Relaxed structures from a DFT study of these cases:
- bulk tetragonal (P4mm) PbTiO3; stress-free
- bulk CsCl-type RhAl; stress-free
- a shorted capacitor of tetragonal (P4mm) PbTiO3 (001) between Rh-ended RhAl(001) electrodes; 16 cation planes thick, ending in TiO2 below and PbO above, CsCl-type RhAl strained to fit the film, abrupt single-domain model

They can include metastable forms, forms that only their symmetry keeps from distorting, and reference structures, such as a clean host or a free molecule. Many lattices were held, and may come from another functional. Learned potentials proposed many of the starting structures, and made any amorphous part.

A periodic stack of film and electrode (6 Al, 24 O, 8 Pb, 8 Rh and 8 Ti atoms), relaxed in r2SCAN+rVV10 with its third lattice vector free:
54
Lattice="3.8785 0 0 0 3.8785 0 0 1.9393 46.04" pbc="T T T"
Pb 0 0 0.001
O 0 1.939 1.62
O 1.939 3.879 1.62
Ti 1.939 1.939 1.948
O 1.939 1.939 3.724
Pb 0 3.879 4.168
O 0 1.939 5.781
O 1.939 3.879 5.781
Ti 1.939 1.939 6.107
O 1.939 1.939 7.883
Pb 0 3.879 8.328
O 0 1.939 9.943
O 1.939 3.879 9.943
Ti 1.939 1.939 10.269
O 1.939 1.939 12.045
Pb 0 3.879 12.488
O 0 1.939 14.101
O 1.939 3.879 14.101
Ti 1.939 1.939 14.426
O 1.939 1.939 16.201
Pb 0 3.879 16.642
O 0 1.939 18.254
O 1.939 3.879 18.253
Ti 1.939 1.939 18.577
O 1.939 1.939 20.353
Pb 0 3.879 20.797
O 0 1.939 22.411
O 1.939 3.879 22.411
Ti 1.939 1.939 22.737
O 1.939 1.939 24.513
Pb 0 3.879 24.965
O 0 1.939 26.579
O 1.939 3.879 26.579
Ti 1.939 1.939 26.914
O 1.939 1.939 28.704
Pb 0 3.879 29.147
Rh 1.939 1.939 31.716
Rh 0 3.879 31.79
Al 0 1.939 33.346
Al 1.939 3.879 33.346
Rh 1.939 1.939 35.066
Rh 0 3.879 35.061
Al 0 1.939 36.686
Al 1.939 3.879 36.685
Rh 1.939 1.939 38.349
Rh 0 3.879 38.341
Al 1.939 3.879 39.95
Al 0 1.939 39.96
Rh 1.939 1.939 41.484
Rh 0 3.879 41.484
O 1.939 1.939 43.531
O 0 3.879 43.532
Ti 1.939 3.879 43.857
O 1.939 3.879 45.629

A periodic stack of film and electrode (6 Al, 24 O, 8 Pb, 8 Rh and 8 Ti atoms), relaxed in r2SCAN+rVV10 with its third lattice vector free:
54
Lattice="3.8785 0 0 0 3.8785 0 0 1.9393 44.4687" pbc="T T T"
Pb 0 3.879 0.077
O 0 1.939 1.681
O 1.939 3.879 1.678
Ti 1.939 1.939 1.903
O 1.939 1.939 3.719
Pb 0 3.879 4.077
O 0 1.939 5.752
O 1.939 3.879 5.751
Ti 1.939 1.939 6.016
O 1.939 1.939 7.823
Pb 0 3.879 8.163
O 0 1.939 9.842
O 1.939 3.879 9.842
Ti 1.939 1.939 10.109
O 1.939 1.939 11.915
Pb 0 3.879 12.254
O 0 1.939 13.932
O 1.939 3.879 13.931
Ti 1.939 1.939 14.198
O 1.939 1.939 16.004
Pb 0 3.879 16.342
O 0 1.939 18.02
O 1.939 3.879 18.02
Ti 1.939 1.939 18.286
O 1.939 1.939 20.092
Pb 0 3.879 20.43
O 0 1.939 22.105
O 1.939 3.879 22.106
Ti 1.939 1.939 22.37
O 1.939 1.939 24.179
Pb 0 3.879 24.511
O 0 1.939 26.184
O 1.939 3.879 26.185
Ti 1.939 1.939 26.44
O 1.939 1.939 28.266
Pb 0 3.879 28.559
O 0 1.939 30.182
O 1.939 3.879 30.204
Ti 1.939 1.939 30.429
Rh 0 1.939 32.339
Rh 1.939 3.879 32.352
Al 1.939 1.939 33.918
Al 0 3.879 33.869
Rh 0 1.939 35.519
Rh 1.939 3.879 35.533
Al 1.939 1.939 37.177
Al 0 3.879 37.171
Rh 0 1.939 38.812
Rh 1.939 3.879 38.829
Al 1.939 1.939 40.456
Al 0 3.879 40.455
Rh 0 1.939 41.916
Rh 1.939 3.879 42.103
O 1.939 3.879 44.111
